Relaxed point defects in TaHf3GaSn3Ni4 (P-42m)

Each is one defect in a periodic cell, named by the atoms that it adds and removes. Nearby atoms may have rearranged, and its site needn't be the most stable one. Unless it was free, the lattice is the bulk crystal's, which may come from another functional.

One Ni vacancy (Ga6Hf18Ni23Sn18Ta6), relaxed in r2SCAN:
71
Lattice="5.9874 5.9874 -5.9913 -5.9874 -5.9874 -5.9913 -23.9497 -5.9874 0" pbc="T T T"
Ta 0.04 0.041 -11.918
Ni -16.513 -4.533 -10.504
Ni -7.438 -1.455 -10.505
Ni -1.453 -1.453 -10.5
Ga -17.984 -5.983 -8.986
Hf -21.036 -5.917 -9.04
Hf -17.953 -2.987 -8.982
Sn -14.968 -2.993 -8.986
Hf -11.974 -2.999 -8.988
Sn -8.979 -2.991 -8.986
Hf -5.986 -2.992 -8.991
Sn -2.993 -2.993 -8.961
Ga -5.988 0.001 -8.985
Hf -3.007 -0.002 -8.984
Ga -0.013 -0.013 -8.994
Ni -22.5 -7.434 -7.478
Ni -16.506 -7.441 -7.475
Ni -19.415 -4.535 -7.471
Ni -13.426 -4.534 -7.473
Ni -7.433 -4.543 -7.463
Ni -10.521 -1.451 -7.471
Ni -4.531 -1.459 -7.464
Ni -16.518 -1.445 -7.463
Ni -1.447 1.45 -7.478
Ni -7.441 1.457 -7.472
Sn -23.966 -8.976 -5.991
Hf -20.964 -8.98 -5.994
Sn -20.955 -5.986 -6.011
Ta -17.962 -5.983 -5.994
Sn -14.968 -5.987 -5.992
Ta -11.97 -5.987 -5.993
Sn -8.971 -5.987 -5.988
Sn -17.963 -2.983 -5.988
Hf -14.97 -2.989 -5.99
Sn -11.977 -2.988 -5.989
Hf -8.976 -2.994 -5.99
Sn -5.968 -3.019 -5.981
Sn -14.995 0.019 -5.981
Ta -11.979 0.002 -5.99
Sn -8.977 -0.003 -5.988
Ta -5.985 -0.004 -5.991
Sn -2.988 -0.016 -5.991
Ta 0.002 0.002 -5.983
Hf -2.992 2.986 -5.994
Sn 0.001 2.994 -6.011
Hf 2.995 2.996 -5.977
Hf -3.039 -3.038 -5.924
Ni -19.418 -7.439 -4.514
Ni -16.508 -4.53 -4.511
Ni -10.519 -4.531 -4.511
Ni -7.427 -1.466 -4.503
Ni -13.441 -1.439 -4.503
Ni -1.445 -1.445 -4.508
Ni -4.532 1.448 -4.512
Ni 1.456 1.456 -4.511
Hf -20.955 -5.986 -2.999
Ga -17.964 -5.989 -2.994
Hf -14.968 -5.979 -2.996
Hf -5.917 -3.074 -3.049
Hf -17.964 -3.006 -2.993
Sn -14.968 -2.966 -2.995
Hf -11.972 -2.988 -2.998
Sn -8.955 -2.996 -2.995
Sn -2.974 -2.973 -2.981
Hf -8.981 -0.004 -2.998
Ga -5.983 -0.024 -2.995
Hf -2.987 0.009 -2.991
Ga 0.006 0.006 -2.983
Ni -19.422 -4.531 -1.473
Ni -4.535 -1.453 -1.48
Sn -11.975 -2.994 0
